Relaxed point defects in Li8TaNb7O24 (R3)

Each is one defect in a periodic cell, named by the atoms that it adds and removes. Nearby atoms may have rearranged, and its site needn't be the most stable one. Unless it was free, the lattice is the bulk crystal's, which may come from another functional.

Re in place of one Ta atom (Li16Nb14O48ReTa, charge +2), loosely relaxed in r2SCAN:
80
Lattice="-5.1372 -8.8978 0 -10.2743 0 0 0 -5.9319 -9.2493" pbc="T T T"
Li -10.272 -5.933 -9.231
O -14.386 -13.215 -8.583
O -6.822 -12.079 -8.563
O -4.456 -10.323 -8.568
O -11.818 -8.766 -8.566
O -6.714 -8.774 -8.572
O -9.386 -7.637 -8.58
O -4.244 -7.599 -8.565
O -1.91 -5.852 -8.587
O -7.044 -5.848 -8.565
O -9.379 -13.125 -8.512
O -11.813 -12.013 -8.504
O -9.626 -10.455 -8.52
Nb -5.132 -11.858 -7.694
Nb -7.699 -7.417 -7.694
Nb -2.572 -7.409 -7.695
Re -10.263 -11.854 -7.611
Li -7.655 -13.333 -6.951
Li -5.136 -8.895 -7.027
Li -10.307 -8.845 -6.96
Li -7.722 -4.495 -6.962
O -13.814 -11.747 -6.287
O -8.766 -11.713 -6.32
O -11.165 -10.627 -6.331
O -6.057 -10.575 -6.28
O -8.409 -8.857 -6.286
O -3.228 -8.85 -6.272
O -11.288 -7.276 -6.25
O -6.135 -7.275 -6.27
O -8.607 -6.136 -6.258
O -3.471 -6.089 -6.29
O -5.766 -4.354 -6.323
O -0.659 -4.381 -6.249
Nb -12.875 -10.384 -5.365
Nb -7.695 -10.34 -5.362
Nb -5.119 -5.951 -5.368
Nb -10.276 -5.931 -5.363
Li -5.159 -11.897 -4.692
Li -12.807 -7.418 -4.69
Li -7.717 -7.377 -4.691
Li -5.134 -2.97 -4.582
O -14.44 -10.258 -4
O -11.93 -9.095 -3.966
O -6.807 -9.068 -3.991
O -4.449 -7.377 -3.997
O -6.713 -5.785 -3.973
O -1.908 -2.922 -3.975
O -9.277 -10.253 -3.945
O -9.583 -7.352 -3.933
O -11.847 -5.818 -3.929
O -4.24 -4.651 -3.937
O -9.389 -4.629 -3.929
O -7.031 -2.906 -3.945
Nb -10.272 -8.883 -3.06
Ta -5.133 -8.895 -3.108
Nb -7.715 -4.45 -3.059
Nb -2.556 -4.453 -3.06
Li -7.752 -10.384 -2.366
Li -5.117 -5.885 -2.376
Li -7.671 -1.519 -2.369
Li -10.276 -5.929 -2.343
O -13.852 -8.8 -1.702
O -6.01 -7.592 -1.711
O -0.698 -1.402 -1.703
O -8.707 -8.758 -1.594
O -11.172 -7.594 -1.604
O -8.389 -5.871 -1.595
O -3.233 -5.878 -1.593
O -11.27 -4.327 -1.592
O -6.136 -4.33 -1.627
O -8.614 -3.155 -1.607
O -3.461 -3.147 -1.638
O -5.818 -1.419 -1.626
Nb -12.881 -7.471 -0.791
Nb -7.638 -7.413 -0.789
Nb -5.137 -2.965 -0.761
Nb -10.306 -2.9 -0.791
Li -10.305 -8.937 -0.086
Li -7.649 -4.46 -0.087
Li -2.577 -4.403 -0.078

Re in place of one Ta atom (Li16Nb14O48ReTa, atomic moments summing to 1.9 μB), loosely relaxed in r2SCAN:
80
Lattice="-5.1372 -8.8978 0 -10.2743 0 0 0 -5.9319 -9.2493" pbc="T T T"
O -14.414 -13.216 -8.577
O -9.318 -13.175 -8.573
O -11.897 -12.034 -8.617
O -6.806 -12.046 -8.571
O -9.658 -10.358 -8.636
O -4.446 -10.32 -8.576
O -11.875 -8.754 -8.596
O -6.722 -8.789 -8.573
O -9.387 -7.612 -8.563
O -4.257 -7.594 -8.561
O -7.036 -5.883 -8.581
O -1.902 -5.855 -8.57
Nb -5.134 -11.854 -7.692
Nb -7.695 -7.42 -7.686
Nb -2.574 -7.405 -7.696
Re -10.276 -11.882 -7.595
Li -12.826 -13.353 -6.993
Li -7.695 -13.331 -6.989
Li -10.269 -8.906 -6.982
Li -5.133 -8.89 -7.003
O -13.834 -11.75 -6.261
O -8.712 -11.675 -6.328
O -11.192 -10.611 -6.318
O -6.026 -10.557 -6.268
O -3.244 -8.843 -6.264
O -11.262 -7.297 -6.267
O -6.142 -7.295 -6.263
O -8.607 -6.097 -6.272
O -3.457 -6.109 -6.258
O -5.771 -4.413 -6.303
O -0.686 -4.388 -6.256
O -8.398 -8.822 -6.245
Nb -12.871 -10.38 -5.366
Nb -7.685 -10.352 -5.363
Nb -5.12 -5.96 -5.354
Nb -10.274 -5.932 -5.386
Li -5.147 -11.87 -4.676
Li -7.689 -7.427 -4.673
Li -2.572 -7.43 -4.668
Li -5.128 -2.979 -4.623
O -9.287 -10.263 -3.958
O -14.417 -10.246 -3.96
O -11.932 -9.091 -3.965
O -4.472 -7.378 -3.953
O -11.858 -5.822 -3.951
O -6.727 -5.801 -3.965
O -7.008 -2.915 -3.965
O -1.908 -2.921 -3.986
O -6.792 -9.087 -3.945
O -9.584 -7.357 -3.948
O -9.388 -4.627 -3.941
O -4.258 -4.634 -3.944
Nb -10.264 -8.893 -3.066
Nb -2.563 -4.457 -3.068
Nb -7.709 -4.437 -3.07
Ta -5.127 -8.915 -3.007
Li -10.272 -5.921 -2.36
Li -5.133 -5.929 -2.367
Li -12.835 -10.356 -2.341
Li -7.686 -10.386 -2.341
O -13.839 -8.744 -1.654
O -6.049 -7.596 -1.662
O -11.285 -4.303 -1.669
O -3.476 -3.131 -1.654
O -8.704 -8.783 -1.622
O -11.167 -7.6 -1.647
O -8.392 -5.869 -1.635
O -3.262 -5.857 -1.633
O -6.128 -4.332 -1.639
O -8.585 -3.137 -1.644
O -5.825 -1.422 -1.63
O -0.655 -1.42 -1.647
Nb -5.141 -2.965 -0.76
Nb -12.818 -7.376 -0.729
Nb -7.721 -7.402 -0.748
Nb -10.248 -3.007 -0.725
Li -10.291 -8.901 -0.058
Li -2.549 -4.436 -0.059
Li -15.395 -8.913 -0.029
Li -7.717 -4.475 -0.045

Re in place of one Ta atom (Li16Nb14O48ReTa, charge -2, atomic moments summing to 2 μB), loosely relaxed in r2SCAN:
80
Lattice="-5.1372 -8.8978 0 -10.2743 0 0 0 -5.9319 -9.2493" pbc="T T T"
O -9.67 -10.347 -8.678
O -14.434 -13.22 -8.572
O -9.247 -13.208 -8.612
O -11.92 -12.085 -8.632
O -6.787 -12.027 -8.582
O -4.423 -10.32 -8.582
O -11.89 -8.754 -8.594
O -6.712 -8.814 -8.574
O -9.393 -7.585 -8.572
O -4.261 -7.581 -8.574
O -7.063 -5.916 -8.608
O -1.874 -5.873 -8.573
Nb -5.131 -11.837 -7.687
Nb -2.582 -7.404 -7.692
Nb -7.685 -7.466 -7.63
Re -10.267 -11.868 -7.546
Li -12.808 -13.357 -6.998
Li -7.735 -13.315 -7.014
Li -10.256 -8.912 -6.981
Li -5.142 -8.876 -6.975
O -8.687 -11.608 -6.356
O -13.832 -11.771 -6.252
O -11.248 -10.565 -6.33
O -5.981 -10.556 -6.26
O -8.405 -8.814 -6.253
O -3.268 -8.824 -6.263
O -11.253 -7.31 -6.268
O -6.143 -7.264 -6.289
O -8.617 -6.079 -6.267
O -3.433 -6.109 -6.254
O -5.76 -4.423 -6.299
O -0.708 -4.396 -6.268
Nb -12.881 -10.372 -5.365
Nb -10.288 -5.927 -5.391
Nb -7.65 -10.374 -5.315
Nb -5.09 -5.934 -5.311
Li -5.148 -11.847 -4.666
Li -7.677 -7.44 -4.682
Li -2.597 -7.431 -4.654
Li -10.251 -11.874 -4.647
O -9.296 -10.261 -3.957
O -11.932 -9.09 -3.976
O -9.574 -7.357 -3.956
O -4.483 -7.385 -3.953
O -6.74 -5.805 -3.969
O -9.389 -4.617 -3.951
O -4.261 -4.622 -3.952
O -6.996 -2.919 -3.97
O -1.939 -2.946 -4.024
O -14.419 -10.248 -3.946
O -6.793 -9.059 -3.948
O -11.839 -5.843 -3.948
Nb -10.264 -8.879 -3.065
Nb -7.71 -4.434 -3.075
Ta -5.137 -8.919 -2.95
Nb -2.548 -4.5 -3.007
Li -7.675 -10.396 -2.355
Li -12.865 -10.331 -2.356
Li -5.138 -5.97 -2.353
Li -10.28 -5.91 -2.343
O -13.846 -8.739 -1.674
O -11.159 -7.619 -1.663
O -8.382 -5.872 -1.658
O -11.29 -4.259 -1.695
O -8.556 -3.135 -1.654
O -3.488 -3.118 -1.656
O -0.678 -1.42 -1.663
O -8.701 -8.811 -1.646
O -6.059 -7.601 -1.64
O -3.275 -5.863 -1.637
O -6.115 -4.343 -1.648
O -5.842 -1.439 -1.648
Nb -5.15 -2.964 -0.765
Nb -12.793 -7.374 -0.667
Nb -7.783 -7.415 -0.712
Nb -10.196 -2.997 -0.667
Li -5.128 -8.9 -0.063
Li -12.795 -4.453 -0.059
Li -7.719 -4.485 -0.062
Li -10.311 -8.88 -0.031

Re in place of one Ta atom (Li16Nb14O48ReTa, charge -4), loosely relaxed in r2SCAN:
80
Lattice="-5.1372 -8.8978 0 -10.2743 0 0 0 -5.9319 -9.2493" pbc="T T T"
O -11.86 -12.124 -8.669
O -9.689 -10.334 -8.662
O -14.436 -13.224 -8.561
O -9.222 -13.167 -8.65
O -6.79 -11.995 -8.585
O -4.417 -10.321 -8.593
O -6.719 -8.824 -8.58
O -11.91 -8.749 -8.618
O -9.392 -7.565 -8.573
O -4.283 -7.555 -8.595
O -7.06 -5.927 -8.609
O -1.877 -5.87 -8.572
Nb -5.144 -11.829 -7.655
Nb -2.606 -7.416 -7.655
Nb -7.684 -7.478 -7.622
Re -10.265 -11.854 -7.528
Li -12.793 -13.336 -7.001
Li -7.765 -13.314 -7.017
Li -10.272 -8.94 -6.981
Li -5.137 -8.887 -6.947
O -8.707 -11.589 -6.355
O -11.28 -10.599 -6.35
O -5.71 -4.454 -6.35
O -13.835 -11.783 -6.27
O -8.422 -8.813 -6.261
O -3.259 -8.804 -6.277
O -11.239 -7.291 -6.295
O -6.149 -7.279 -6.288
O -8.604 -6.064 -6.272
O -3.437 -6.099 -6.264
O -0.726 -4.399 -6.275
O -5.958 -10.539 -6.249
Nb -10.274 -5.924 -5.381
Nb -12.872 -10.374 -5.337
Nb -7.673 -10.388 -5.29
Nb -5.114 -5.932 -5.292
Li -10.258 -11.855 -4.661
Li -5.134 -11.825 -4.669
Li -7.679 -7.453 -4.662
Li -2.6 -7.441 -4.658
O -11.913 -9.087 -4.017
O -4.456 -7.394 -3.955
O -9.584 -7.344 -3.975
O -11.848 -5.846 -3.958
O -6.74 -5.82 -3.953
O -9.395 -4.603 -3.969
O -4.257 -4.611 -3.957
O -1.924 -2.96 -4.028
O -6.993 -2.938 -3.968
O -14.431 -10.263 -3.921
O -9.284 -10.263 -3.949
O -6.785 -9.043 -3.947
Nb -10.267 -8.866 -3.027
Nb -2.545 -4.507 -2.999
Nb -7.727 -4.444 -3.037
Ta -5.137 -8.911 -2.934
Li -12.88 -10.35 -2.374
Li -7.672 -10.379 -2.368
Li -5.148 -5.98 -2.344
Li -10.272 -5.935 -2.31
O -13.818 -8.77 -1.69
O -8.685 -8.81 -1.683
O -11.168 -7.631 -1.679
O -8.375 -5.872 -1.674
O -11.283 -4.277 -1.694
O -6.097 -4.33 -1.661
O -8.55 -3.143 -1.656
O -3.476 -3.108 -1.659
O -5.851 -1.451 -1.668
O -0.696 -1.407 -1.657
O -6.002 -7.589 -1.624
O -3.283 -5.848 -1.637
Nb -5.135 -2.956 -0.75
Nb -7.774 -7.446 -0.668
Nb -12.833 -7.367 -0.636
Nb -10.211 -3 -0.637
Li -5.149 -8.892 -0.076
Li -12.786 -4.471 -0.052
Li -7.74 -4.5 -0.071
Li -10.318 -8.84 -0.032

Re in place of one Ta atom (Li16Nb14O48ReTa, charge -3, atomic moments summing to 1 μB), loosely relaxed in r2SCAN:
80
Lattice="-5.1372 -8.8978 0 -10.2743 0 0 0 -5.9319 -9.2493" pbc="T T T"
O -11.879 -12.116 -8.679
O -9.67 -10.343 -8.68
O -14.433 -13.224 -8.574
O -9.233 -13.216 -8.622
O -6.792 -12.023 -8.58
O -4.413 -10.318 -8.592
O -11.893 -8.76 -8.607
O -6.712 -8.819 -8.583
O -9.394 -7.583 -8.582
O -4.264 -7.573 -8.592
O -7.064 -5.924 -8.616
O -1.867 -5.881 -8.581
Nb -5.131 -11.823 -7.672
Nb -2.585 -7.409 -7.696
Nb -7.687 -7.471 -7.631
Re -10.263 -11.865 -7.547
Li -12.808 -13.346 -7.009
Li -7.749 -13.305 -7.037
Li -10.257 -8.93 -6.992
Li -5.143 -8.878 -6.973
O -8.695 -11.608 -6.354
O -11.28 -10.583 -6.38
O -13.84 -11.784 -6.261
O -5.97 -10.544 -6.257
O -8.407 -8.817 -6.265
O -3.277 -8.801 -6.272
O -11.243 -7.314 -6.285
O -6.142 -7.265 -6.298
O -8.612 -6.076 -6.278
O -3.431 -6.103 -6.266
O -5.754 -4.429 -6.318
O -0.72 -4.402 -6.271
Nb -12.89 -10.354 -5.363
Nb -10.289 -5.928 -5.399
Nb -7.669 -10.382 -5.3
Nb -5.09 -5.933 -5.313
Li -10.249 -11.861 -4.665
Li -5.14 -11.836 -4.685
Li -7.676 -7.446 -4.687
Li -2.594 -7.441 -4.662
O -9.283 -10.267 -3.961
O -11.91 -9.112 -4.017
O -6.789 -9.047 -3.951
O -4.475 -7.384 -3.963
O -9.566 -7.342 -3.967
O -11.844 -5.845 -3.959
O -6.737 -5.809 -3.977
O -9.39 -4.612 -3.962
O -4.258 -4.618 -3.965
O -1.928 -2.951 -4.028
O -6.996 -2.931 -3.984
O -14.43 -10.256 -3.938
Nb -10.26 -8.856 -3.053
Nb -7.712 -4.437 -3.08
Nb -2.548 -4.503 -3.006
Ta -5.139 -8.916 -2.949
Li -7.683 -10.387 -2.372
Li -12.866 -10.332 -2.384
Li -5.137 -5.977 -2.36
Li -10.283 -5.921 -2.343
O -13.839 -8.765 -1.691
O -8.692 -8.811 -1.656
O -11.177 -7.628 -1.694
O -8.382 -5.869 -1.665
O -11.281 -4.266 -1.702
O -6.106 -4.347 -1.661
O -8.552 -3.136 -1.66
O -3.482 -3.114 -1.666
O -5.846 -1.451 -1.664
O -0.69 -1.424 -1.669
O -6.034 -7.598 -1.641
O -3.282 -5.853 -1.643
Nb -5.15 -2.964 -0.774
Nb -12.825 -7.375 -0.658
Nb -7.779 -7.414 -0.707
Nb -10.196 -2.991 -0.673
Li -5.128 -8.892 -0.079
Li -12.787 -4.466 -0.065
Li -7.721 -4.492 -0.064
Li -10.312 -8.86 -0.044

Re in place of one Ta atom (Li16Nb14O48ReTa, charge -1, atomic moments summing to 2.9 μB), loosely relaxed in r2SCAN:
80
Lattice="-5.1372 -8.8978 0 -10.2743 0 0 0 -5.9319 -9.2493" pbc="T T T"
O -14.421 -13.223 -8.571
O -9.257 -13.209 -8.619
O -11.928 -12.079 -8.627
O -6.791 -12.035 -8.578
O -9.635 -10.327 -8.641
O -4.436 -10.318 -8.578
O -11.881 -8.761 -8.594
O -6.72 -8.795 -8.575
O -9.387 -7.595 -8.562
O -4.259 -7.588 -8.569
O -7.032 -5.902 -8.589
O -1.879 -5.874 -8.568
Nb -5.131 -11.849 -7.692
Nb -7.695 -7.428 -7.681
Nb -2.575 -7.412 -7.694
Re -10.271 -11.866 -7.56
Li -12.823 -13.344 -6.997
Li -7.718 -13.331 -7.021
Li -10.267 -8.908 -6.986
Li -5.135 -8.888 -6.992
O -8.68 -11.666 -6.318
O -11.234 -10.565 -6.318
O -6.005 -10.553 -6.263
O -3.266 -8.821 -6.259
O -11.257 -7.302 -6.264
O -6.144 -7.301 -6.262
O -8.606 -6.092 -6.273
O -3.449 -6.108 -6.255
O -5.773 -4.434 -6.303
O -0.697 -4.393 -6.261
O -13.838 -11.759 -6.247
O -8.397 -8.824 -6.247
Nb -12.877 -10.367 -5.366
Nb -7.677 -10.357 -5.356
Nb -5.117 -5.959 -5.351
Nb -10.277 -5.929 -5.39
Li -5.133 -11.846 -4.669
Li -7.682 -7.436 -4.669
Li -2.588 -7.43 -4.662
Li -10.269 -11.868 -4.646
O -9.292 -10.268 -3.962
O -11.935 -9.086 -3.968
O -9.581 -7.356 -3.954
O -11.856 -5.822 -3.952
O -6.729 -5.8 -3.971
O -4.253 -4.622 -3.952
O -7.004 -2.912 -3.962
O -1.903 -2.924 -3.983
O -14.421 -10.233 -3.943
O -6.793 -9.086 -3.94
O -4.478 -7.369 -3.94
O -9.39 -4.622 -3.946
Nb -10.262 -8.891 -3.07
Nb -2.565 -4.463 -3.057
Nb -7.706 -4.439 -3.074
Ta -5.139 -8.899 -2.968
Li -12.855 -10.343 -2.356
Li -5.152 -5.96 -2.354
Li -10.271 -5.923 -2.354
Li -7.673 -10.384 -2.347
O -11.173 -7.609 -1.668
O -8.378 -5.866 -1.656
O -11.286 -4.306 -1.667
O -8.574 -3.132 -1.651
O -3.474 -3.125 -1.657
O -8.706 -8.806 -1.644
O -13.839 -8.746 -1.643
O -6.058 -7.612 -1.642
O -3.272 -5.854 -1.643
O -6.118 -4.333 -1.645
O -5.834 -1.434 -1.643
O -0.657 -1.435 -1.646
Nb -5.14 -2.964 -0.764
Nb -12.806 -7.353 -0.709
Nb -7.783 -7.411 -0.715
Nb -10.229 -3.024 -0.703
Li -5.131 -8.901 -0.054
Li -7.715 -4.48 -0.054
Li -10.286 -8.877 -0.047
Li -12.81 -4.452 -0.047

Re in place of one Ta atom (Li16Nb14O48ReTa, charge +1, atomic moments summing to 1 μB), loosely relaxed in r2SCAN:
80
Lattice="-5.1372 -8.8978 0 -10.2743 0 0 0 -5.9319 -9.2493" pbc="T T T"
Li -10.256 -5.948 -9.246
O -14.413 -13.221 -8.577
O -6.827 -12.068 -8.56
O -11.895 -12.019 -8.574
O -9.663 -10.388 -8.579
O -4.452 -10.327 -8.571
O -11.848 -8.755 -8.583
O -6.715 -8.788 -8.569
O -9.386 -7.63 -8.568
O -4.249 -7.597 -8.563
O -7.041 -5.876 -8.578
O -1.909 -5.847 -8.581
O -9.372 -13.116 -8.525
Nb -5.139 -11.856 -7.69
Nb -7.696 -7.425 -7.687
Nb -2.572 -7.407 -7.695
Re -10.282 -11.872 -7.608
Li -12.851 -13.375 -6.999
Li -10.284 -8.884 -6.984
Li -5.134 -8.894 -7.012
Li -7.676 -13.325 -6.95
O -13.824 -11.75 -6.275
O -8.724 -11.678 -6.324
O -11.172 -10.647 -6.333
O -6.031 -10.565 -6.267
O -3.227 -8.852 -6.266
O -8.402 -8.827 -6.25
O -11.274 -7.286 -6.261
O -6.138 -7.291 -6.266
O -8.606 -6.113 -6.266
O -3.472 -6.095 -6.281
O -5.797 -4.389 -6.313
O -0.672 -4.385 -6.248
Nb -12.878 -10.39 -5.362
Nb -7.691 -10.349 -5.369
Nb -10.27 -5.933 -5.373
Nb -5.13 -5.949 -5.367
Li -5.156 -11.882 -4.679
Li -12.825 -7.424 -4.682
Li -7.7 -7.409 -4.685
Li -5.119 -2.97 -4.62
O -14.413 -10.259 -3.977
O -11.924 -9.094 -3.969
O -6.786 -9.078 -3.959
O -4.458 -7.377 -3.983
O -6.718 -5.799 -3.962
O -7.015 -2.912 -3.953
O -1.91 -2.919 -3.981
O -9.273 -10.254 -3.941
O -9.581 -7.352 -3.936
O -11.854 -5.821 -3.944
O -9.384 -4.627 -3.934
O -4.252 -4.639 -3.949
Nb -10.266 -8.886 -3.062
Ta -5.118 -8.903 -3.061
Nb -2.561 -4.456 -3.068
Nb -7.709 -4.448 -3.062
Li -7.716 -10.382 -2.362
Li -5.118 -5.898 -2.388
Li -12.82 -10.384 -2.349
Li -10.276 -5.926 -2.344
O -13.843 -8.755 -1.672
O -6.022 -7.586 -1.697
O -0.664 -1.41 -1.671
O -8.705 -8.761 -1.592
O -11.167 -7.597 -1.617
O -8.393 -5.871 -1.605
O -3.254 -5.866 -1.625
O -11.279 -4.311 -1.648
O -6.132 -4.337 -1.63
O -8.598 -3.153 -1.62
O -3.467 -3.143 -1.644
O -5.818 -1.422 -1.627
Nb -7.653 -7.405 -0.778
Nb -10.281 -2.961 -0.758
Nb -5.137 -2.971 -0.759
Nb -12.844 -7.405 -0.748
Li -10.307 -8.929 -0.086
Li -7.703 -4.463 -0.053
Li -2.556 -4.431 -0.073
